Relaxed structures: In0.75Ga0.25As/In0.5Al0.375Ga0.125As on InP(110)

Each layer is strained to the substrate's lattice, and an alloy is one quasirandom cell.

A superlattice of the two layers (Al12As64Ga12In40), relaxed in r2SCAN:
128
Lattice="8.3226 0 0 0 11.77 0 0 0 33.6682" pbc="T T T"
As 6.225 4.311 0.982
In 4.177 5.915 1.028
In 8.299 5.911 1.049
As 2.083 10.187 1.001
As 6.239 10.154 0.952
In 8.307 11.747 1.039
As 2.088 4.395 1.083
In 4.177 11.754 1.057
As 0.001 1.442 3.21
In 6.216 2.972 3.245
In 6.223 8.811 3.21
As 4.152 1.355 3.322
In 2.1 2.968 3.263
As 4.163 7.241 3.289
As 8.318 7.275 3.305
In 2.097 8.814 3.256
As 2.079 4.561 5.341
As 6.242 4.589 5.338
As 6.148 10.357 5.313
Ga 0.015 5.928 5.351
Ga 4.145 5.919 5.352
As 2.175 10.272 5.442
Ga 4.144 11.74 5.361
In 0.02 11.751 5.357
As 4.164 1.383 7.365
In 2.104 2.972 7.419
In 6.217 2.983 7.411
As 4.073 7.327 7.379
As 0.094 7.361 7.36
Ga 2.103 8.788 7.415
In 6.228 8.807 7.41
As 8.319 1.474 7.472
As 2.087 10.124 9.502
As 2.094 4.361 9.616
As 6.232 4.39 9.601
In 0.018 5.918 9.585
In 4.147 5.923 9.609
As 6.241 10.208 9.617
In 0.025 11.728 9.593
In 4.142 11.737 9.591
As 0.008 1.433 11.757
In 2.102 2.959 11.806
In 6.217 2.963 11.8
As 0.004 7.279 11.843
In 2.1 8.816 11.794
In 6.226 8.81 11.826
As 4.149 1.348 11.853
As 4.16 7.249 11.877
As 2.083 4.553 13.879
As 6.244 4.589 13.88
Ga 0.021 5.92 13.879
Ga 4.146 5.912 13.936
As 6.149 10.359 13.93
Ga 4.145 11.743 13.901
In 0.029 11.758 13.922
As 2.185 10.268 13.983
As 4.166 1.388 15.901
As 0.096 7.368 15.868
Ga 2.125 8.762 15.949
As 8.32 1.512 16.028
In 2.122 3.006 15.989
In 6.204 3.007 15.961
As 4.078 7.259 16.018
In 6.213 8.778 16.009
As 2.079 10.135 17.99
As 2.186 4.507 18.128
As 6.135 4.499 18.108
Ga 4.162 5.936 18.126
In 8.32 5.955 18.098
In 4.162 11.708 18.1
In 8.32 11.71 18.108
As 6.242 10.142 18.253
As 0.006 1.488 20.204
As 4.263 7.27 20.221
In 2.112 8.782 20.239
As 4.157 1.369 20.31
In 2.119 3.003 20.257
In 6.205 3.004 20.269
As 8.217 7.373 20.319
Al 6.206 8.777 20.285
As 2.077 4.659 22.286
Al 4.187 5.944 22.314
Al 8.29 5.954 22.317
As 6.132 10.196 22.314
Ga 4.193 11.725 22.316
In 8.285 11.729 22.316
As 6.238 4.546 22.411
As 2.182 10.31 22.389
As 4.272 1.484 24.248
As 0.001 7.482 24.245
In 2.117 3.004 24.317
Al 6.207 3.005 24.329
As 4.162 7.376 24.345
Al 2.113 8.796 24.324
Al 6.211 8.784 24.34
As 8.214 1.603 24.352
As 6.131 4.426 26.332
As 2.077 10.197 26.325
As 2.187 4.538 26.428
Ga 4.194 5.937 26.38
In 8.289 5.947 26.396
As 6.241 10.089 26.428
In 4.195 11.727 26.399
In 8.285 11.732 26.389
As 0.003 1.498 28.493
In 2.122 3.013 28.549
As 4.272 7.259 28.478
In 2.116 8.779 28.538
Al 6.208 8.774 28.512
As 4.163 1.374 28.617
In 6.206 3.013 28.554
As 8.213 7.366 28.617
As 6.139 10.199 30.534
As 2.079 4.667 30.586
Al 4.191 5.952 30.576
Al 8.288 5.961 30.627
Ga 4.197 11.721 30.615
In 8.285 11.722 30.586
As 6.238 4.547 30.708
As 2.178 10.312 30.684
As 4.267 1.479 32.55
As 4.16 7.449 32.545
As 8.217 1.565 32.629
In 2.101 2.97 32.581
Al 6.223 2.974 32.61
As -0.001 7.476 32.572
Al 2.097 8.821 32.628
Al 6.224 8.811 32.571
